Relaxed point defects in Cd2GeSiP4 (I-4)

Each is one defect in a periodic cell, named by the atoms that it adds and removes. Nearby atoms may have rearranged, and its site needn't be the most stable one. Unless it was free, the lattice is the bulk crystal's, which may come from another functional.

One interstitial P atom (Cd12Ge6P25Si6, charge +5), loosely relaxed in r2SCAN:
49
Lattice="2.8638 -8.5915 -5.3251 2.8638 8.5915 -5.3251 8.5915 -2.8638 5.3251" pbc="T T T"
Cd 5.718 -2.869 -8.033
Si 8.414 -0.021 -8.049
Cd 5.713 2.806 -8.012
P 7.126 -1.215 -6.703
P 4.256 1.239 -6.681
P 4.295 -4.454 -6.634
Ge 5.706 0.024 -5.352
Ge 5.736 -5.711 -5.34
Cd 8.543 -2.807 -5.341
Cd 2.899 2.923 -5.332
Cd 2.908 -2.847 -5.238
Cd 2.865 8.334 -5.239
Ge 11.418 -0.019 -5.091
P 4.449 -7.203 -4.08
P 6.918 -4.244 -3.991
P 6.98 1.459 -4.021
P 4.588 4.334 -3.976
P 12.541 -4.322 -3.911
P 10.173 -1.506 -3.891
P 4.557 -1.416 -3.936
P 8.583 -8.637 -2.841
Si 5.745 -2.844 -2.705
Cd 2.864 0.01 -2.691
Si 5.762 2.861 -2.747
Cd 8.61 -5.403 -2.597
Si 11.437 -2.834 -2.605
Cd 8.552 0.022 -2.644
Si 11.459 2.823 -2.61
Cd 8.612 5.398 -2.647
P 7.219 -7.552 -1.517
P 4.374 -4.114 -1.481
P 9.943 -9.692 -1.428
P 1.448 -1.675 -1.4
P 7.169 -1.72 -1.361
P 4.307 1.726 -1.441
P 10.019 1.647 -1.347
P 7.011 4.044 -1.314
P 10.137 -4.016 -1.233
Cd 5.706 0.004 -0.387
Ge 2.906 -2.974 -0.152
Ge 8.545 2.897 -0.077
Cd 5.701 -5.573 0.075
Ge 8.655 -2.803 0.058
P 7.497 -4.365 1.337
P 9.812 -7.104 1.404
P 9.846 -1.326 1.389
P 4.125 -1.391 1.478
P 7.297 1.38 1.554
Si 8.725 0.036 2.721

One interstitial P atom (Cd12Ge6P25Si6, charge -2, atomic moments summing to 0.5 μB), loosely relaxed in r2SCAN:
49
Lattice="2.8638 -8.5915 -5.3251 2.8638 8.5915 -5.3251 8.5915 -2.8638 5.3251" pbc="T T T"
Cd 6.09 -2.339 -8.036
P 4.35 1.2 -6.753
P 3.646 -4.89 -6.568
P 7.472 -1.065 -6.518
Ge 5.689 -5.63 -5.35
Cd 8.786 -3.011 -5.395
Cd 3.003 2.835 -5.432
Ge 11.402 -0.05 -5.323
Ge 5.781 0.037 -5.337
P 4.615 4.423 -4.128
P 4.572 -7.209 -4.004
P 7.021 -4.209 -3.974
P 4.531 -1.445 -4.04
P 6.874 1.546 -3.96
P 12.681 -4.089 -3.932
P 10.169 -1.415 -3.89
Cd 2.761 0.098 -2.851
P 2.076 4.081 -2.898
Cd 2.902 -5.698 -2.759
Si 5.776 -2.844 -2.766
Si 5.815 -8.531 -2.713
Cd 8.661 -5.66 -2.675
Si 11.436 -2.794 -2.654
Si 11.409 2.837 -2.655
Si 5.686 3.024 -2.705
Cd 8.261 5.5 -2.676
Cd 8.502 0.088 -2.61
P 4.399 -4.044 -1.485
P 1.431 -1.644 -1.487
P 4.18 1.779 -1.548
P 9.758 -10.075 -1.386
P 7.205 -7.342 -1.41
P 10.058 -3.994 -1.363
P 7.059 -1.65 -1.386
P 10.089 1.622 -1.302
P 7.156 3.77 -1.279
Cd 5.596 0.134 -0.254
Cd 5.706 -5.765 -0.055
Cd 11.415 -5.661 -0.051
Ge 2.98 -2.793 -0.148
Cd 0.059 0.02 -0.106
Ge 8.467 -2.906 -0.012
Ge 9.266 2.313 0.806
P 9.607 -1.34 1.23
P 9.758 -7.117 1.337
P 4.134 -1.326 1.27
P 7.224 1.345 1.288
P 7.298 -4.385 1.384
Si 8.126 -0.247 2.581

One interstitial P atom (Cd12Ge6P25Si6, atomic moments summing to 0.5 μB), loosely relaxed in r2SCAN:
49
Lattice="2.8638 -8.5915 -5.3251 2.8638 8.5915 -5.3251 8.5915 -2.8638 5.3251" pbc="T T T"
Cd 5.697 -2.866 -8.052
Si 8.53 -0.062 -8.059
P 4.253 -4.598 -6.807
P 7.123 -1.214 -6.738
P 4.209 1.305 -6.741
Ge 5.665 -5.779 -5.38
Cd 8.543 -2.913 -5.421
Ge 5.645 0.029 -5.421
Ge 5.672 5.666 -5.406
Cd 2.893 2.7 -5.135
P 4.455 -7.296 -4.062
P 10.209 -1.466 -4.072
P 4.436 -1.438 -4.069
P 6.841 1.478 -4.062
P 6.843 -4.253 -4.031
P 4.55 4.232 -3.927
P 12.505 -4.211 -3.821
Cd 8.459 -0.12 -2.904
Cd 2.86 -5.741 -2.79
Si 5.64 -2.834 -2.771
Si 11.368 -2.739 -2.661
Cd 2.79 -0.026 -2.697
Si 5.722 2.816 -2.652
Cd 8.565 5.568 -2.712
Cd 8.384 -5.645 -2.556
P 9.736 2.047 -2.334
P 4.285 -4.071 -1.471
P 1.34 -1.754 -1.49
P 7.01 -1.589 -1.466
P 9.992 -9.92 -1.407
P 7.004 -7.446 -1.387
P 9.98 -3.966 -1.431
P 4.281 1.619 -1.401
P 7.122 3.949 -1.307
P 10.351 2.075 -0.351
Cd 11.513 -5.668 -0.267
Ge 8.557 -8.63 -0.123
Cd 5.646 -5.715 -0.069
Ge 8.502 -2.764 -0.136
Cd 11.341 5.553 -0.054
Cd 5.622 -0.029 0.012
Ge 8.331 2.824 0.372
P 9.943 -7.17 1.051
P 7.416 -4.31 1.147
P 4.011 -1.499 1.344
P 9.668 -1.419 1.351
P 7.112 1.326 1.585
Si 8.759 -5.74 2.232
Si 8.483 -0.064 2.672
